Relaxed structures: Fm-3m PbF2(110) on Ia-3 La2O3(110)

4 cells of PbF2(110) on 1 of La2O3(110), with [1-11] along [1-1-1]; the film is strained by −3.8% and −3.8% in the plane and +4.2% along its normal. The learned potential PET-MAD placed the film on the substrate, for up to three pairs of terminations. DFT then relaxed up to 6 Å on each side of the interface, with the rest of the substrate held and the rest of the film rigid, and the same atoms of each slab alone.

The interface (72 F, 40 La, 60 O and 36 Pb atoms), relaxed in r2SCAN+rVV10:
208
Lattice="9.8162 0 0 -3.2721 9.2548 0 0 0 51.2" pbc="T T F"
O 5.573 0.933 6.816
La 1.867 5.608 6.766
O 4.21 5.542 6.948
O 5.866 8.563 6.862
La 4.71 3.201 7.005
La -1.835 7.83 6.973
O -0.43 5.976 7.056
La 7.859 1.274 7.168
O 2.182 3.456 7.169
O 6.941 3.511 7.263
O -0.828 9.176 8.481
O 2.235 6.875 8.646
La 4.751 7.072 8.564
O -0.577 2.401 8.791
La -1.573 4.601 8.786
La 1.604 9.248 8.837
O 7.155 6.83 8.887
O 7.274 0.117 9.133
La 1.767 2.192 9.099
O 4.268 2.349 9.118
O 7.106 3.474 10.71
O 4.337 5.976 10.699
La -1.453 7.955 10.677
O -0.543 5.659 10.82
La 8.341 1.429 10.875
O 2.224 3.686 10.948
La 1.822 6.041 10.876
O 0.886 0.883 11.027
O 0.866 8.359 11.011
La 4.739 3.617 11.084
La 7.994 4.759 12.628
O -2.488 7.166 12.646
O 4.167 9.246 12.556
O 4.056 2.019 12.767
La 1.636 2.314 12.857
O -0.784 2.609 12.946
La 4.908 6.941 12.857
O 2.488 6.716 13.067
La 1.822 9.123 13.085
O 5.649 4.636 13.157
La 8.367 1.025 14.632
O 2.377 3.726 14.703
O -0.895 5.52 14.717
O 1.041 0.953 14.792
La 4.722 3.207 14.86
La -1.823 7.834 14.86
O 0.551 8.241 14.928
O 5.993 1.169 15.018
O 5.503 7.937 15.003
La 1.45 5.916 15.089
La 1.45 2.446 16.636
O 5.76 4.558 16.564
O 8.775 2.271 16.653
O 2.721 7.071 16.774
La 4.908 0 16.864
La -1.636 4.627 16.864
O 3.823 2.184 16.953
La 5.095 6.809 17.092
O -2.231 6.984 17.075
O 0.784 4.697 17.164
La 5.095 3.339 18.639
O 1.041 1.318 18.725
O 0.551 8.085 18.71
O 5.993 1.014 18.8
La 8.367 1.421 18.868
La 1.822 6.048 18.868
O 5.503 8.302 18.936
O 7.439 3.735 19.01
O 4.167 5.529 19.025
La -1.823 8.23 19.096
O 0.909 4.633 20.568
La 4.711 0.136 20.659
O 4.06 2.551 20.667
La 1.638 2.33 20.847
O 7.341 6.643 20.778
La 4.914 6.923 20.883
O 2.496 7.25 20.977
O 9.037 2.089 21.06
La -1.433 4.493 21.066
O 2.369 0.018 21.194
La 1.844 5.685 22.691
O 5.665 8.33 22.735
O 5.55 0.878 22.791
O 4.298 5.591 22.818
La 4.692 3.219 22.899
O 7.084 3.598 22.904
La -1.811 7.807 22.891
O 2.191 3.306 23.008
O -0.539 5.76 23.016
La 7.939 1.247 23.052
O -0.602 2.367 24.728
La 4.762 7.105 24.708
O -0.87 9.121 24.703
La 8.195 4.571 24.764
O 7.096 6.655 24.848
O 2.226 6.893 24.759
La 4.901 0.018 24.999
O 7.278 0.075 25.04
La 1.741 2.105 24.993
O 4.179 2.359 25.062
F 4.397 5.581 26.53
F 6.936 3.602 26.567
F -0.413 5.492 26.633
Pb -1.72 7.893 26.659
Pb 8.186 1.174 26.822
F 2.043 3.573 26.81
F 0.953 0.993 27.046
Pb 1.861 6.003 26.981
F 5.611 8.092 26.953
F 0.793 8.18 27.087
F 5.689 1.043 27.156
Pb 4.692 3.282 27.151
Pb 1.59 2.239 29.297
F 5.736 4.534 29.33
Pb -1.6 4.599 29.286
F 0.847 4.669 29.303
F -2.403 6.924 29.28
F 2.5 6.884 29.34
Pb 4.993 6.945 29.262
Pb 1.627 9.204 29.344
F 4.163 9.248 29.291
F 4.088 2.248 29.439
F 9.001 2.291 29.385
F -0.832 9.2 29.384
F -0.867 5.644 31.324
F 5.69 7.983 31.331
F 5.717 1.063 31.445
Pb 8.181 1.115 31.398
F 0.873 1.172 31.382
F 2.413 3.362 31.409
Pb 4.927 3.445 31.433
F 7.44 3.513 31.35
Pb 1.667 5.72 31.4
F 4.153 5.807 31.394
Pb -1.614 8.054 31.384
F 0.854 8.083 31.455
F 8.981 2.227 33.619
Pb 1.649 2.266 33.618
F 4.132 2.309 33.619
F 5.709 4.54 33.619
F 0.86 4.623 33.619
Pb 8.193 4.58 33.618
F -2.412 6.937 33.619
F 2.437 6.854 33.619
Pb 4.921 6.894 33.618
F -0.835 9.168 33.619
Pb 1.649 9.207 33.618
F 4.132 9.251 33.619
F 5.709 1.07 35.791
Pb 8.193 1.109 35.79
F 0.86 1.153 35.791
F 2.437 3.384 35.791
Pb 4.921 3.423 35.79
F 7.404 3.466 35.791
F -0.835 5.697 35.791
Pb 1.649 5.737 35.79
F 4.132 5.78 35.791
F 5.709 8.011 35.791
Pb -1.623 8.05 35.79
F 0.86 8.094 35.791
F 8.981 2.227 37.963
Pb 1.649 2.266 37.963
F 4.132 2.309 37.963
F 5.709 4.54 37.963
F 0.86 4.623 37.963
Pb 8.193 4.58 37.963
F -2.412 6.937 37.963
F 2.437 6.854 37.963
Pb 4.921 6.894 37.963
F -0.835 9.168 37.963
Pb 1.649 9.207 37.963
F 4.132 9.251 37.963
F 0.854 1.143 40.108
F 5.71 1.088 40.107
Pb 8.188 1.114 40.112
F 2.438 3.401 40.107
Pb 4.916 3.427 40.112
F 7.398 3.457 40.108
F -0.834 5.715 40.107
Pb 1.644 5.741 40.112
F 4.126 5.77 40.108
F 5.71 8.029 40.107
Pb -1.628 8.055 40.112
F 0.853 8.084 40.108
F 7.44 0.038 42.429
F 8.952 2.187 42.429
Pb 1.651 2.267 42.405
F 4.167 2.352 42.429
F 5.68 4.501 42.429
Pb 8.195 4.581 42.405
F 0.895 4.666 42.429
F 2.408 6.815 42.429
Pb 4.923 6.894 42.405
F -2.377 6.98 42.429
F -0.864 9.128 42.429
Pb 1.651 9.208 42.405
F 0.825 1.105 44.342
F 5.751 1.121 44.343
F 2.479 3.434 44.343
F 7.369 3.419 44.342
F -0.793 5.748 44.343
F 4.097 5.733 44.342
F 0.825 8.047 44.342
F 5.751 8.062 44.343
Pb 8.197 1.11 44.423
Pb 4.925 3.424 44.423
Pb 1.653 5.737 44.423
Pb -1.619 8.051 44.423

The strained slab of Fm-3m PbF2(110) alone (72 F and 36 Pb atoms), relaxed in r2SCAN+rVV10:
108
Lattice="9.8162 0 0 -3.2721 9.2548 0 0 0 30.72" pbc="T T F"
Pb 4.918 3.426 6.748
F 0.819 1.095 6.847
F 5.743 1.118 6.833
Pb 8.194 1.111 6.753
F 2.47 3.437 6.842
F 7.366 3.417 6.841
Pb 1.646 5.74 6.752
F 4.089 5.729 6.838
F -0.799 5.753 6.842
F 0.819 8.042 6.84
Pb -1.627 8.053 6.757
F 5.743 8.061 6.838
F 7.431 0.04 8.728
F 8.949 2.178 8.729
F 4.157 2.358 8.726
F 5.677 4.49 8.726
F 0.889 4.666 8.726
F 2.398 6.811 8.726
F -2.388 6.98 8.727
F -0.869 9.121 8.727
Pb 1.643 2.261 8.762
Pb 8.192 4.582 8.761
Pb 4.914 6.892 8.759
Pb 1.642 9.212 8.76
Pb 8.188 1.107 11.049
Pb 4.91 3.424 11.05
Pb 1.641 5.736 11.048
Pb -1.629 8.05 11.046
F 0.842 1.137 11.06
F 5.714 1.079 11.056
F 2.436 3.389 11.054
F 7.387 3.455 11.055
F -0.831 5.706 11.058
F 4.113 5.769 11.056
F 5.716 8.017 11.055
F 0.842 8.082 11.052
F 8.974 2.224 13.188
Pb 1.642 2.263 13.187
F 4.125 2.306 13.188
F 5.702 4.537 13.188
F 0.853 4.62 13.188
Pb 8.187 4.577 13.187
F -2.419 6.934 13.188
F 2.43 6.851 13.188
Pb 4.914 6.891 13.187
F -0.842 9.165 13.188
Pb 1.642 9.204 13.187
F 4.125 9.247 13.188
F 0.853 1.149 15.36
F 5.702 1.067 15.36
Pb 8.187 1.106 15.359
F 2.43 3.38 15.36
Pb 4.914 3.42 15.359
F 7.397 3.463 15.36
F -0.842 5.694 15.36
Pb 1.642 5.734 15.359
F 4.125 5.777 15.36
Pb -1.63 8.047 15.359
F 5.702 8.008 15.36
F 0.853 8.091 15.36
F 8.974 2.224 17.532
Pb 1.642 2.263 17.531
F 4.125 2.306 17.532
F 5.702 4.537 17.532
F 0.853 4.62 17.532
Pb 8.187 4.577 17.531
F -2.419 6.934 17.532
F 2.43 6.851 17.532
Pb 4.914 6.891 17.531
F -0.842 9.165 17.532
Pb 1.642 9.204 17.531
F 4.125 9.247 17.532
F 0.847 1.14 19.676
F 5.703 1.085 19.676
Pb 8.181 1.111 19.68
F 2.431 3.398 19.676
Pb 4.909 3.424 19.68
F 7.391 3.454 19.676
F -0.841 5.712 19.676
Pb 1.637 5.738 19.68
F 4.119 5.767 19.676
F 5.703 8.026 19.676
Pb -1.635 8.052 19.68
F 0.847 8.081 19.676
F 7.433 0.035 21.997
F 8.945 2.184 21.998
Pb 1.644 2.264 21.973
F 4.161 2.349 21.997
F 5.673 4.498 21.998
Pb 8.188 4.577 21.973
F 0.889 4.663 21.997
F 2.401 6.811 21.998
Pb 4.916 6.891 21.973
F -2.383 6.976 21.997
F -0.871 9.125 21.998
Pb 1.644 9.205 21.973
F 0.818 1.102 23.91
F 5.744 1.117 23.911
F 2.472 3.431 23.911
F 7.363 3.416 23.91
F -0.8 5.745 23.911
F 4.091 5.73 23.91
F 0.818 8.043 23.91
F 5.744 8.059 23.911
Pb 8.19 1.107 23.991
Pb 4.918 3.421 23.991
Pb 1.646 5.734 23.991
Pb -1.626 8.048 23.991

The interface (72 F, 40 La, 60 O and 36 Pb atoms), relaxed in r2SCAN+rVV10:
208
Lattice="9.8162 0 0 -3.2721 9.2548 0 0 0 51.2" pbc="T T F"
La 4.711 0.272 6.808
O 4.1 2.507 6.82
O 0.89 4.561 6.752
La 1.665 2.4 7.04
O 7.115 6.402 6.952
La 4.948 6.988 7.013
O 2.652 7.501 7.032
La -1.365 4.477 7.198
O -0.659 2.122 7.289
O 2.568 0.045 7.363
La 1.816 5.771 8.528
O 4.325 5.663 8.735
O 5.628 8.332 8.695
O 5.627 0.937 8.781
La -1.796 7.83 8.818
La 4.753 3.272 8.915
O 7.13 3.611 9.01
O -0.551 5.779 9.012
La 8.031 1.32 9.126
O 2.262 3.368 9.06
O -0.788 9.168 10.61
O 2.236 6.903 10.675
La 4.723 7.082 10.707
O -0.532 2.456 10.833
La 4.898 0.006 10.913
La -1.616 4.638 10.913
O 7.094 6.813 10.963
La 1.826 2.185 11.123
O 4.312 2.358 11.123
O 7.343 0.053 11.206
O 7.095 3.458 12.735
O 4.314 5.945 12.75
La -1.45 7.966 12.664
O -0.551 5.642 12.825
La 8.367 1.421 12.893
La 1.822 6.048 12.893
O 0.895 0.901 13.05
O 2.231 3.675 12.96
O 0.895 8.362 13.035
La 4.722 3.602 13.121
O 4.167 9.246 14.596
La 7.994 4.759 14.668
O -2.488 7.166 14.685
O 4.056 2.019 14.807
La 1.636 2.314 14.896
La 4.908 6.941 14.896
O -0.784 2.609 14.986
O 2.488 6.716 15.107
La 1.822 9.123 15.125
O 5.649 4.636 15.196
La 8.367 1.025 16.672
O 2.377 3.726 16.743
O 1.041 0.953 16.832
O -0.895 5.52 16.757
La 4.722 3.207 16.9
La -1.823 7.834 16.9
O 5.503 7.937 17.043
O 0.551 8.241 16.968
O 5.993 1.169 17.057
La 1.45 5.916 17.128
O 5.76 4.558 18.603
O 8.775 2.271 18.693
La 1.45 2.446 18.675
O 2.721 7.071 18.814
La 4.908 0 18.904
La -1.636 4.627 18.904
O 3.823 2.184 18.993
La 5.095 6.809 19.132
O -2.231 6.984 19.114
O 0.784 4.697 19.204
O 1.054 1.311 20.747
La 5.097 3.333 20.689
O 0.55 8.093 20.756
O 5.995 1.001 20.865
La 8.371 1.407 20.888
La 1.816 6.056 20.925
O 7.446 3.73 21.036
O 5.491 8.301 20.967
O 4.155 5.526 21.064
La -1.828 8.23 21.11
La 4.724 0.13 22.728
O 4.11 2.557 22.73
O 0.925 4.609 22.654
O 7.304 6.66 22.81
La 1.683 2.315 22.901
La 4.857 6.927 22.92
O 2.455 7.241 23.022
O 9.059 2.029 23.108
La -1.442 4.494 23.108
O 2.377 0.002 23.191
La 1.768 5.577 24.767
O 4.233 5.567 24.772
La -1.829 7.857 24.825
O 5.647 8.291 24.806
O 5.622 0.923 24.869
O 7.186 3.53 24.874
La 7.936 1.216 25.028
O 2.286 3.235 25.027
La 4.787 3.289 24.974
O -0.619 5.87 24.98
F 2.469 0.069 26.421
F 2.298 7.099 26.573
Pb 4.839 6.9 26.695
F -0.667 2.233 26.781
Pb -1.605 4.668 26.825
F 7.316 6.982 27.021
Pb 4.936 0.102 27.096
Pb 1.744 2.445 27.147
F 5.694 4.606 27.07
F 1.035 4.723 27.094
F 7.338 0.163 27.176
F 4.201 2.438 27.171
F 5.735 1.212 29.277
Pb 8.228 1.226 29.337
F 2.482 3.554 29.314
Pb 5.012 3.638 29.322
F -0.785 5.861 29.309
Pb 1.662 5.883 29.297
F 4.145 5.932 29.316
Pb -1.652 8.143 29.294
F 0.86 8.237 29.339
F 5.755 8.18 29.342
F 0.874 1.246 29.437
F 7.449 3.591 29.354
F -2.356 7.119 31.341
F 2.458 0.024 31.42
Pb 4.933 0.106 31.432
F 7.448 0.181 31.396
Pb -1.573 4.719 31.414
F 0.932 4.802 31.365
F 2.458 6.995 31.435
Pb 4.936 7.043 31.401
F -0.797 2.374 31.466
Pb 1.697 2.402 31.453
F 4.188 2.473 31.452
F 5.761 4.708 31.463
F 5.745 1.219 33.634
F 0.896 1.302 33.633
Pb 8.23 1.259 33.633
F 2.473 3.533 33.634
Pb 4.958 3.573 33.633
F 7.441 3.616 33.633
F -0.799 5.847 33.634
Pb 1.685 5.886 33.633
F 4.168 5.929 33.633
Pb -1.587 8.2 33.633
F 0.896 8.243 33.633
F 5.745 8.16 33.634
F 2.473 0.062 35.806
Pb 4.958 0.102 35.805
F 7.441 0.145 35.806
F -0.799 2.376 35.806
Pb 1.685 2.416 35.805
F 4.168 2.459 35.806
Pb -1.587 4.729 35.805
F 5.745 4.69 35.806
F 0.896 4.773 35.806
F 2.473 7.004 35.806
Pb 4.958 7.043 35.805
F -2.376 7.086 35.806
F 5.745 1.219 37.978
F 0.896 1.302 37.978
Pb 8.23 1.259 37.977
F 2.473 3.533 37.978
Pb 4.958 3.573 37.977
F 7.441 3.616 37.978
F -0.799 5.847 37.978
Pb 1.685 5.886 37.977
F 4.168 5.929 37.978
Pb -1.587 8.2 37.977
F 0.896 8.243 37.978
F 5.745 8.16 37.978
F 2.474 0.081 40.122
Pb 4.952 0.106 40.126
F 7.434 0.136 40.122
F -0.798 2.394 40.122
Pb 1.68 2.42 40.126
F 4.162 2.449 40.122
Pb -1.592 4.734 40.126
F 5.746 4.708 40.122
F 0.89 4.763 40.122
F 2.474 7.022 40.122
Pb 4.952 7.048 40.126
F -2.382 7.077 40.122
F 5.716 1.18 42.444
F 0.932 1.345 42.443
Pb 8.231 1.26 42.419
F 2.444 3.494 42.444
Pb 4.959 3.573 42.419
F 7.476 3.659 42.443
F -0.828 5.807 42.444
Pb 1.687 5.887 42.419
F 4.204 5.972 42.443
F 5.717 8.121 42.444
Pb -1.585 8.201 42.419
F 0.932 8.286 42.443
F 2.515 0.113 44.357
Pb 4.961 0.103 44.438
F 7.406 0.098 44.356
F -0.757 2.427 44.357
Pb 1.689 2.416 44.438
F 4.134 2.412 44.356
Pb -1.583 4.73 44.438
F 0.862 4.726 44.356
F 5.788 4.741 44.357
F -2.41 7.039 44.356
Pb 4.961 7.044 44.438
F 2.515 7.054 44.357
